Relaxed point defects in LaAl3 (P63/mmc)

Each is one defect in a periodic cell, named by the atoms that it adds and removes. Nearby atoms may have rearranged, and its site needn't be the most stable one. Unless it was free, the lattice is the bulk crystal's, which may come from another functional.

One La vacancy (Al36La11), relaxed in r2SCAN:
47
Lattice="6.7316 0 -9.1393 -3.3658 5.8298 -9.1393 0 0 27.418" pbc="T T T"
Al 3.402 4.261 -12.566
Al 2.045 5.002 -10.28
Al 5.358 0.88 -7.988
La 0 3.887 -8.002
Al 3.441 4.2 -8.006
La 3.32 1.911 -5.699
Al 2.063 5.007 -5.74
Al -2.002 5.113 -5.74
La 0 3.887 -3.539
Al 1.341 0.816 -3.427
Al 5.391 0.816 -3.428
Al 3.366 4.212 -3.427
La 3.412 1.911 -1.155
Al -0.001 1.803 -1.09
Al -1.804 4.929 -1.09
Al 1.804 4.928 -1.09
Al 5.409 0.764 1.142
Al 1.374 0.88 1.133
Al 3.29 4.2 1.151
Al 0.001 1.803 3.375
La 3.417 1.92 3.44
Al -1.804 4.928 3.375
Al 1.804 4.929 3.375
Al 1.401 0.809 5.712
Al 5.355 0.753 5.712
Al 3.33 4.261 5.712
La 0 3.887 5.824
Al 0.061 1.539 8.024
La 3.371 2 7.984
Al -2.063 5.007 8.024
Al 2.002 5.113 8.024
Al 1.449 0.75 10.291
Al 5.282 0.75 10.273
La 0 3.887 10.287
Al 3.366 4.302 10.282
Al 0.056 1.558 12.565
La 3.361 2 12.579
Al -2.045 5.002 12.565
Al 1.988 5.1 12.565
Al 1.377 0.753 14.851
Al 5.331 0.809 14.851
La 0 3.887 14.851
Al -0.056 1.558 17.138
La 3.314 1.92 17.123
Al -1.988 5.1 17.138
Al 1.323 0.764 19.421
Al -0.061 1.539 21.678

One Al vacancy (Al35La12), relaxed in r2SCAN:
47
Lattice="6.7316 0 -9.1393 -3.3658 5.8298 -9.1393 0 0 27.418" pbc="T T T"
Al 3.366 4.221 -12.567
Al 1.98 5.011 -10.289
Al 5.346 0.769 -7.997
La 0 3.84 -7.997
Al 3.353 4.206 -8.015
La 3.375 1.935 -5.711
Al -1.98 5.011 -5.705
Al 1.984 5.011 -5.72
Al 1.4 0.786 -3.439
Al 5.342 0.788 -3.417
La 0.004 3.873 -3.424
Al 3.361 4.238 -3.435
Al 0.006 1.562 -1.164
Al -1.995 5.013 -1.153
La 3.366 1.938 -1.129
Al 1.994 5.043 -1.15
Al 1.374 0.763 1.139
Al 5.357 0.763 1.146
La -0.056 3.871 1.132
Al 0.003 1.574 3.425
La 3.365 1.938 3.414
Al -1.999 5.009 3.416
Al 1.991 5.036 3.428
Al 1.39 0.788 5.702
Al 5.332 0.786 5.724
La 0 3.874 5.712
Al 3.371 4.238 5.72
Al -0.003 1.574 7.999
La 3.357 1.935 7.996
Al -1.991 5.036 7.996
Al 1.999 5.009 8.009
Al 1.386 0.769 10.281
Al 5.316 0.757 10.281
La 0.056 3.871 10.292
Al 3.379 4.206 10.3
Al -0.006 1.562 12.588
La 3.356 1.93 12.572
Al -1.994 5.043 12.574
Al 1.995 5.013 12.577
Al 5.362 0.779 14.831
La -0.004 3.873 14.848
Al 1.37 0.779 14.872
La 3.376 1.93 17.131
Al -1.984 5.011 17.144
Al -0.001 1.588 17.154
Al 1.415 0.757 19.421
Al 0.001 1.588 21.688
